Relaxed structures: monolayer PtTe2 on TiSe2

The learned potential PET-MAD placed the sheet on the contact. DFT then relaxed the sheet and the contact's outer planes.

The sheet on a slab of the contact (Pt7Se36Te14Ti18), relaxed in r2SCAN+rVV10:
75
Lattice="-1.9793 10.2847 0 -7.9172 -6.8565 0 0 0 29.5437" pbc="T T F"
Se -7.257 -4.952 7.033
Se -4.618 -2.666 7.033
Se -7.917 -1.524 7.033
Se -1.979 -0.381 7.033
Se -5.278 0.762 7.033
Se -8.577 1.905 7.033
Se -2.639 3.047 7.033
Se -5.938 4.19 7.033
Se -3.299 6.476 7.033
Ti -6.598 -3.047 8.581
Ti -3.959 -0.762 8.581
Ti -7.257 0.381 8.581
Ti -1.319 1.524 8.581
Ti -4.618 2.666 8.581
Ti -7.917 3.809 8.581
Ti -1.979 4.952 8.581
Ti -5.278 6.095 8.581
Ti -2.639 8.38 8.581
Se -5.278 -4.571 10.12
Se -2.639 -2.286 10.12
Se -5.938 -1.143 10.12
Se 0 0 10.12
Se -3.299 1.143 10.12
Se -6.598 2.285 10.12
Se -0.66 3.428 10.12
Se -3.959 4.571 10.12
Se -1.32 6.857 10.12
Se -7.262 -4.969 13.185
Se -4.619 -2.673 13.194
Se -7.915 -1.528 13.182
Se -1.992 -0.399 13.192
Se -5.283 0.753 13.197
Se -8.584 1.893 13.2
Se -2.654 3.039 13.178
Se -5.951 4.187 13.197
Se -3.312 6.475 13.19
Ti -6.598 -3.062 14.725
Ti -3.959 -0.771 14.747
Ti -7.249 0.37 14.736
Ti -1.33 1.51 14.717
Ti -4.625 2.668 14.731
Ti -7.927 3.794 14.739
Ti -1.978 4.946 14.714
Ti -5.285 6.09 14.745
Ti -2.641 8.364 14.743
Se -0.669 3.414 16.239
Se -2.644 -2.291 16.307
Se -5.943 -1.164 16.288
Se -9.23 -0.014 16.279
Se -0.021 -0.008 16.284
Se -3.313 1.148 16.277
Se -6.603 2.28 16.298
Se -3.953 4.575 16.271
Se -7.271 5.698 16.29
Te -8.507 -3.203 19.73
Te -4.543 -3.197 19.715
Te -6.53 0.215 19.701
Te -2.563 0.196 19.717
Te -4.555 3.635 19.711
Te -8.502 3.654 19.698
Te -2.598 7.075 19.712
Pt -6.528 -2.062 21.123
Pt -2.574 -2.07 21.142
Pt -8.513 1.361 21.098
Pt -4.55 1.353 21.112
Pt -0.588 1.358 21.113
Pt -6.53 4.79 21.112
Pt -2.579 4.788 21.118
Te -6.527 -4.353 22.524
Te -8.516 -0.917 22.518
Te -4.555 -0.922 22.543
Te -6.534 2.499 22.506
Te -2.572 2.498 22.521
Te -4.555 5.923 22.54
Te -2.562 9.361 22.528

The sheet on a slab of the contact (Pt13Se64Te26Ti32), relaxed in r2SCAN+rVV10:
135
Lattice="-3.9586 13.713 0 -9.8965 -10.2847 0 0 0 29.3005" pbc="T T F"
Se -9.402 -8.285 6.994
Se -6.928 -5.714 6.994
Se -10.391 -4.857 6.994
Se -4.453 -3.143 6.994
Se -7.917 -2.285 6.994
Se -11.381 -1.428 6.994
Se -1.979 -0.571 6.994
Se -5.443 0.286 6.994
Se -8.907 1.143 6.994
Se -12.371 2 6.994
Se -2.969 2.857 6.994
Se -6.433 3.714 6.994
Se -9.896 4.571 6.994
Se -3.959 6.285 6.994
Se -7.422 7.142 6.994
Se -4.948 9.713 6.994
Ti -8.907 -6.285 8.51
Ti -6.433 -3.714 8.51
Ti -9.896 -2.857 8.51
Ti -3.959 -1.143 8.51
Ti -7.422 -0.286 8.51
Ti -10.886 0.571 8.51
Ti -1.484 1.428 8.51
Ti -4.948 2.286 8.51
Ti -8.412 3.143 8.51
Ti -11.876 4 8.51
Ti -2.474 4.857 8.51
Ti -5.938 5.714 8.51
Ti -9.402 6.571 8.51
Ti -3.464 8.285 8.51
Ti -6.928 9.142 8.51
Ti -4.453 11.713 8.51
Se -7.422 -7.713 10.019
Se -4.948 -5.142 10.019
Se -8.412 -4.285 10.019
Se -2.474 -2.571 10.019
Se -5.938 -1.714 10.019
Se -9.402 -0.857 10.019
Se 0 0 10.019
Se -3.464 0.857 10.019
Se -6.928 1.714 10.019
Se -10.391 2.571 10.019
Se -0.99 3.428 10.019
Se -4.453 4.285 10.019
Se -7.917 5.142 10.019
Se -1.979 6.857 10.019
Se -5.443 7.714 10.019
Se -2.969 10.285 10.019
Se -9.389 -8.299 13.024
Se -10.374 -4.847 13.04
Se -1.998 -0.597 13.036
Se -2.982 2.866 13.017
Se -6.905 -5.715 13.068
Se -4.457 -3.159 13.081
Se -7.906 -2.284 13.08
Se -11.378 -1.432 13.081
Se -5.466 0.285 13.057
Se -8.918 1.143 13.087
Se -12.376 1.972 13.064
Se -6.453 3.732 13.066
Se -9.891 4.567 13.073
Se -3.971 6.302 13.061
Se -7.428 7.146 13.09
Se -4.962 9.695 13.08
Ti -8.889 -6.301 14.541
Ti -1.498 1.42 14.51
Ti -4.96 2.309 14.544
Ti -2.454 4.856 14.532
Ti -6.427 -3.719 14.597
Ti -9.88 -2.861 14.575
Ti -3.968 -1.136 14.563
Ti -7.418 -0.279 14.589
Ti -10.888 0.557 14.594
Ti -8.428 3.142 14.593
Ti -11.894 3.98 14.553
Ti -5.934 5.722 14.591
Ti -9.397 6.557 14.6
Ti -3.46 8.273 14.591
Ti -6.936 9.141 14.614
Ti -4.464 11.692 14.568
Se -0.031 0 16.044
Se -3.466 0.879 16.036
Se -0.987 3.412 16.016
Se -8.408 -4.316 16.087
Se -11.856 -3.447 16.082
Se -2.497 -2.554 16.101
Se -5.942 -1.702 16.108
Se -9.4 -0.866 16.119
Se -6.917 1.733 16.097
Se -10.411 2.565 16.106
Se -4.428 4.292 16.061
Se -7.914 5.14 16.122
Se -11.401 5.971 16.077
Se -5.433 7.713 16.127
Se -8.915 8.56 16.133
Se -2.987 10.284 16.11
Te -11.136 0.243 19.447
Te -7.164 -6.592 19.489
Te -9.163 -3.187 19.464
Te -5.178 -3.204 19.48
Te -7.167 0.222 19.454
Te -3.201 0.215 19.495
Te -13.095 3.682 19.488
Te -9.147 3.686 19.465
Te -5.212 3.658 19.487
Te -1.248 3.673 19.502
Te -7.182 7.099 19.487
Te -3.249 7.091 19.478
Te -5.191 10.509 19.482
Pt -9.151 1.381 20.847
Pt -9.156 -5.464 20.884
Pt -7.173 -2.053 20.866
Pt -3.208 -2.061 20.896
Pt -11.144 -2.043 20.858
Pt -13.105 1.382 20.87
Pt -5.196 1.367 20.874
Pt -1.231 1.38 20.89
Pt -11.122 4.823 20.883
Pt -7.18 4.811 20.892
Pt -3.232 4.81 20.889
Pt -9.149 8.242 20.905
Pt -5.203 8.235 20.899
Te -9.146 -7.751 22.293
Te -11.146 -4.319 22.281
Te -7.18 -4.326 22.297
Te -9.159 -0.903 22.255
Te -5.199 -0.919 22.285
Te -1.225 -0.91 22.293
Te -11.118 2.526 22.268
Te -7.177 2.511 22.275
Te -3.223 2.516 22.29
Te -9.148 5.955 22.31
Te -5.205 5.952 22.309
Te -7.173 9.377 22.322
Te -3.215 9.387 22.283
